Relaxed structures: I4/mmm CaO2(001) on I4/mcm RbN3(101)

6 cells of CaO2(001) on 2 of RbN3(101), with [100] along [010]; the film is strained by −1.7% and −4.5% in the plane and +3.1% along its normal. The learned potential PET-MAD placed the film on the substrate, for up to three pairs of terminations. DFT then relaxed up to 6 Å on each side of the interface, with the rest of the substrate held and the rest of the film rigid, and the same atoms of each slab alone.

The interface (36 Ca, 48 N, 72 O and 16 Rb atoms), relaxed in r2SCAN+rVV10:
172
Lattice="3.4005 5.2499 0 -8.1051 5.2499 0 0 0 53.76" pbc="T T F"
Rb -1.238 1.182 7.062
N 2.165 3.607 7.413
N -3.223 3.016 7.745
N 1.46 2.994 8.118
N -4.164 2.733 8.389
N 0.737 2.375 8.818
N -1.706 7.695 9.029
Rb -1.553 4.756 9.488
Rb -3.715 9.84 9.502
N 1.428 5.586 9.887
N -4.315 5.482 10.245
N -1.959 1.299 10.566
N -4.318 6.522 10.783
N -1.947 2.257 11.245
N -4.326 7.566 11.331
Rb 0.926 3.149 11.84
Rb -1.435 8.364 11.95
N -6.813 5.402 12.461
N -1.054 5.392 12.464
N -7.709 4.993 13.102
N -1.956 4.993 13.102
N -2.866 4.586 13.74
N 2.887 4.586 13.74
Rb -2.48 1.607 14.294
Rb -4.832 6.856 14.294
N 0.396 2.473 14.848
N -1.956 7.723 14.848
N -5.357 3.47 15.485
N 0.396 3.47 15.485
N -5.357 4.466 16.122
N 0.396 4.466 16.122
Rb -0.128 0.083 16.677
Rb -2.48 5.333 16.677
N -2.095 2.353 17.231
N -4.447 7.603 17.231
N -3.004 1.946 17.868
N -5.357 7.196 17.868
N -6.266 6.788 18.505
N -0.513 6.788 18.505
Rb -5.881 3.809 19.059
Rb -0.128 3.809 19.059
N -3.004 4.676 19.613
N 2.748 4.676 19.613
N -0.652 0.422 20.251
N -3.004 5.672 20.251
N -0.656 1.409 20.89
N -2.999 6.659 20.89
Rb -5.882 7.521 21.379
Rb -0.14 7.54 21.478
N -5.402 4.6 22.019
N 0.273 4.573 22.052
N -6.375 4.178 22.538
N -0.668 4.159 22.624
N -3.941 9.006 23.051
N -1.606 3.746 23.207
Rb 2.377 5.911 23.867
Rb -3.613 6.153 23.92
N -6.515 7.119 24.283
N -0.66 7.044 24.559
N -6.218 7.954 25.053
N -4.009 2.808 25.158
N -3.949 3.821 25.749
N 2.177 3.556 25.814
Rb -0.714 4.453 25.865
O -5.06 6.277 27.834
O -3.364 8.888 27.895
O 0.219 2.82 28.02
O -0.632 7.03 28.03
O -2.253 4.52 28.095
O 1.953 5.481 28.062
Ca -4.534 4.068 28.284
Ca -5.594 8.486 28.317
Ca -7.253 5.827 28.839
Ca -2.891 6.734 28.932
Ca -1.879 2.335 29.019
Ca -0.15 4.971 29.156
O -5.08 6.287 29.346
O -3.349 8.92 29.405
O 0.392 2.753 29.515
O -0.707 7.224 29.525
O -2.439 4.54 29.581
O 2.093 5.351 29.558
O -1.865 2.329 31.473
O -4.574 4.09 31.465
O -0.177 4.97 31.482
O -7.273 5.853 31.464
O -2.868 6.707 31.466
O -5.583 8.454 31.464
Ca -3.375 8.904 32.128
Ca 0.348 2.769 32.247
Ca -2.395 4.524 32.2
Ca 2.047 5.384 32.213
Ca -5.075 6.274 32.224
Ca -0.682 7.172 32.259
O -1.871 2.338 32.969
O -4.572 4.088 32.969
O -0.171 4.963 32.969
O -7.274 5.838 32.969
O -2.872 6.713 32.969
O -5.574 8.463 32.969
O 0.329 2.776 34.873
O -2.373 4.526 34.873
O 2.029 5.401 34.873
O -5.074 6.276 34.873
O -0.672 7.151 34.873
O -3.374 8.901 34.873
Ca -1.87 2.34 35.629
Ca -4.572 4.09 35.629
Ca -0.17 4.965 35.629
Ca -7.274 5.84 35.629
Ca -2.872 6.715 35.629
Ca -5.574 8.465 35.629
O 0.33 2.776 36.387
O -2.372 4.526 36.387
O 2.031 5.401 36.387
O -5.073 6.275 36.387
O -0.671 7.151 36.387
O -3.373 8.9 36.387
O -1.872 2.339 38.291
O -4.574 4.089 38.291
O -0.172 4.964 38.291
O -7.275 5.839 38.291
O -2.873 6.714 38.291
O -5.575 8.464 38.291
Ca 0.331 2.777 39.048
Ca -2.371 4.527 39.048
Ca 2.031 5.402 39.048
Ca -5.073 6.277 39.048
Ca -0.671 7.152 39.048
Ca -3.373 8.902 39.048
O -1.871 2.338 39.806
O -4.572 4.088 39.806
O -0.171 4.963 39.806
O -7.274 5.838 39.806
O -2.872 6.713 39.806
O -5.574 8.463 39.806
O 0.329 2.776 41.71
O -2.373 4.526 41.71
O 2.029 5.401 41.71
O -5.074 6.276 41.71
O -0.672 7.151 41.71
O -3.374 8.901 41.71
Ca -1.873 2.341 42.45
Ca -4.574 4.091 42.45
Ca -0.173 4.966 42.45
Ca -7.276 5.841 42.45
Ca -2.874 6.716 42.45
Ca -5.576 8.466 42.45
O 0.328 2.78 43.218
O -2.374 4.53 43.218
O 2.028 5.405 43.218
O -5.075 6.28 43.218
O -0.673 7.155 43.218
O -3.375 8.905 43.218
O -1.87 2.333 45.153
O -4.572 4.083 45.153
O -0.17 4.958 45.153
O -7.273 5.833 45.153
O -2.871 6.708 45.153
O -5.573 8.458 45.153
Ca 0.333 2.772 45.854
Ca -2.369 4.522 45.854
Ca 2.033 5.397 45.854
Ca -5.071 6.272 45.854
Ca -0.669 7.147 45.854
Ca -3.37 8.897 45.854
O -1.867 2.332 46.669
O -4.569 4.082 46.669
O -0.167 4.957 46.669
O -7.271 5.832 46.669
O -2.869 6.707 46.669
O -5.57 8.457 46.669

The slab of I4/mcm RbN3(101) alone (48 N and 16 Rb atoms), relaxed in r2SCAN+rVV10:
64
Lattice="3.4005 5.2499 0 -8.1051 5.2499 0 0 0 33.6" pbc="T T F"
Rb -1.238 1.182 7.175
N 2.165 3.607 7.526
N -3.223 3.016 7.858
N 1.46 2.994 8.231
N -4.164 2.733 8.502
N 0.737 2.375 8.931
N -1.706 7.695 9.142
Rb -1.553 4.756 9.601
Rb -3.715 9.84 9.615
N 1.428 5.586 10
N -4.315 5.482 10.358
N -1.959 1.299 10.679
N -4.318 6.522 10.896
N -1.947 2.257 11.358
N -4.326 7.566 11.444
Rb 0.926 3.149 11.953
Rb -1.435 8.364 12.063
N -6.813 5.402 12.575
N -1.054 5.392 12.577
N -7.709 4.993 13.216
N -1.956 4.993 13.216
N -2.866 4.586 13.853
N 2.887 4.586 13.853
Rb -2.48 1.607 14.407
Rb -4.832 6.856 14.407
N 0.396 2.473 14.961
N -1.956 7.723 14.961
N -5.357 3.47 15.598
N 0.396 3.47 15.598
N -5.357 4.466 16.236
N 0.396 4.466 16.236
Rb -0.128 0.083 16.79
Rb -2.48 5.333 16.79
N -2.095 2.353 17.344
N -4.447 7.603 17.344
N -3.004 1.946 17.981
N -5.357 7.196 17.981
N -6.266 6.788 18.618
N -0.513 6.788 18.618
Rb -5.881 3.809 19.172
Rb -0.128 3.809 19.172
N -3.004 4.676 19.727
N 2.748 4.676 19.727
N -0.652 0.422 20.364
N -3.004 5.672 20.364
N -0.656 1.411 21.003
N -2.998 6.659 21.005
Rb -5.891 7.528 21.52
Rb -3.511 2.301 21.616
N -5.448 4.569 22.106
N 0.249 4.567 22.19
N -6.391 4.139 22.673
N -0.616 4.16 22.874
N -3.927 8.959 23.233
N -1.484 3.753 23.561
Rb -3.604 6.014 23.946
Rb -1.018 0.693 23.963
N -6.381 7.002 24.44
N -0.747 7.026 24.597
N 1.605 2.734 25.076
N -3.825 2.626 25.355
N 1.482 3.715 25.715
N -3.501 3.457 26.116
Rb -1.003 4.754 26.396

The strained slab of I4/mmm CaO2(001) alone (36 Ca and 72 O atoms), relaxed in r2SCAN+rVV10:
108
Lattice="3.4005 5.2499 0 -8.1051 5.2499 0 0 0 32" pbc="T T F"
O 0.329 2.773 6.7
O -2.372 4.523 6.7
O 2.03 5.398 6.7
O -5.074 6.273 6.7
O -0.672 7.148 6.7
O -3.374 8.898 6.7
Ca -1.872 2.336 7.502
Ca -4.573 4.086 7.502
Ca -0.171 4.96 7.502
Ca -7.275 5.835 7.502
Ca -2.873 6.71 7.502
Ca -5.575 8.46 7.502
O 0.329 2.773 8.21
O -2.372 4.523 8.21
O 2.03 5.398 8.21
O -5.074 6.273 8.21
O -0.672 7.148 8.21
O -3.374 8.898 8.21
O -1.872 2.339 10.13
O -4.574 4.089 10.13
O -0.172 4.964 10.13
O -7.276 5.839 10.13
O -2.873 6.714 10.13
O -5.575 8.464 10.13
Ca 0.329 2.776 10.869
Ca -2.373 4.526 10.869
Ca 2.029 5.401 10.869
Ca -5.074 6.276 10.869
Ca -0.672 7.151 10.869
Ca -3.374 8.901 10.869
O -1.872 2.337 11.63
O -4.573 4.088 11.63
O -0.171 4.963 11.63
O -7.275 5.837 11.63
O -2.873 6.713 11.63
O -5.575 8.462 11.63
O 0.328 2.776 13.534
O -2.374 4.526 13.534
O 2.028 5.401 13.534
O -5.075 6.276 13.534
O -0.673 7.151 13.534
O -3.375 8.901 13.534
Ca -1.871 2.339 14.29
Ca -4.573 4.089 14.29
Ca -0.171 4.964 14.29
Ca -7.275 5.839 14.29
Ca -2.873 6.714 14.29
Ca -5.575 8.464 14.29
O 0.329 2.775 15.048
O -2.372 4.525 15.048
O 2.03 5.4 15.048
O -5.074 6.275 15.048
O -0.672 7.15 15.048
O -3.374 8.9 15.048
O -1.873 2.338 16.952
O -4.575 4.088 16.952
O -0.173 4.963 16.952
O -7.276 5.838 16.952
O -2.874 6.713 16.952
O -5.576 8.463 16.952
Ca 0.33 2.777 17.709
Ca -2.372 4.527 17.709
Ca 2.03 5.402 17.709
Ca -5.074 6.277 17.709
Ca -0.672 7.152 17.709
Ca -3.374 8.902 17.709
O -1.872 2.337 18.467
O -4.573 4.088 18.467
O -0.171 4.963 18.467
O -7.275 5.837 18.467
O -2.873 6.713 18.467
O -5.575 8.462 18.467
O 0.328 2.776 20.371
O -2.374 4.526 20.371
O 2.028 5.401 20.371
O -5.075 6.276 20.371
O -0.673 7.151 20.371
O -3.375 8.901 20.371
Ca -1.874 2.341 21.111
Ca -4.575 4.091 21.111
Ca -0.173 4.966 21.111
Ca -7.277 5.841 21.111
Ca -2.875 6.716 21.111
Ca -5.577 8.466 21.111
O 0.327 2.779 21.879
O -2.374 4.529 21.879
O 2.027 5.404 21.879
O -5.076 6.279 21.879
O -0.674 7.154 21.879
O -3.376 8.904 21.879
O -1.871 2.333 23.814
O -4.572 4.082 23.814
O -0.171 4.957 23.814
O -7.274 5.832 23.814
O -2.872 6.707 23.814
O -5.574 8.457 23.814
Ca 0.332 2.772 24.515
Ca -2.37 4.522 24.515
Ca 2.032 5.397 24.515
Ca -5.072 6.272 24.515
Ca -0.67 7.147 24.515
Ca -3.371 8.897 24.515
O -1.868 2.332 25.33
O -4.57 4.082 25.33
O -0.168 4.957 25.33
O -7.271 5.832 25.33
O -2.869 6.707 25.33
O -5.571 8.457 25.33

The slab of I4/mcm RbN3(101) alone (48 N and 16 Rb atoms), relaxed in r2SCAN+rVV10:
64
Lattice="3.4005 5.2499 0 -8.1051 5.2499 0 0 0 33.6" pbc="T T F"
N -3.199 2.929 6.808
N -0.786 7.941 7.38
N -1.792 7.692 7.959
Rb -1.526 4.804 8.249
Rb -3.767 9.748 8.368
N 1.508 5.396 9.039
N -4.399 5.532 9.075
N 1.501 6.443 9.573
N -4.386 6.544 9.663
N -1.9 2.239 10.116
N -4.384 7.564 10.256
Rb -4.815 3.124 10.83
Rb 0.875 3.181 10.912
N -6.877 5.437 11.288
N -1.071 5.417 11.341
N -7.741 5.02 11.968
N -1.957 5.003 11.992
N -2.843 4.587 12.644
N 2.902 4.604 12.651
Rb -2.48 1.607 13.232
Rb -4.832 6.856 13.232
N 0.396 2.473 13.786
N -1.956 7.723 13.786
N -5.357 3.47 14.423
N 0.396 3.47 14.423
N -5.357 4.466 15.06
N 0.396 4.466 15.06
Rb -0.128 0.083 15.614
Rb -2.48 5.333 15.614
N -2.095 2.353 16.169
N -4.447 7.603 16.169
N -3.004 1.946 16.806
N -5.357 7.196 16.806
N -6.266 6.788 17.443
N -0.513 6.788 17.443
Rb -5.881 3.809 17.997
Rb -0.128 3.809 17.997
N -3.004 4.676 18.551
N 2.748 4.676 18.551
N -0.652 0.422 19.189
N -3.004 5.672 19.189
N -0.652 1.419 19.826
N -3.004 6.669 19.826
Rb -3.528 2.285 20.38
Rb -5.881 7.535 20.38
N 0.239 4.539 20.933
N -5.516 4.56 20.941
N -0.623 4.123 21.62
N -3.003 9.396 21.595
N -3.89 8.982 22.248
N -1.485 3.706 22.303
Rb 2.26 5.959 22.701
Rb -3.551 6.019 22.791
N -0.597 6.819 23.313
N -6.486 6.921 23.452
N -3.985 2.59 23.909
N 1.633 2.71 24.012
N -3.967 3.603 24.501
N 1.644 3.747 24.569
Rb -1.201 4.621 25.229
Rb -3.392 9.557 25.335
N -3.153 6.686 25.651
N -4.181 6.451 26.202
N -5.192 6.232 26.742
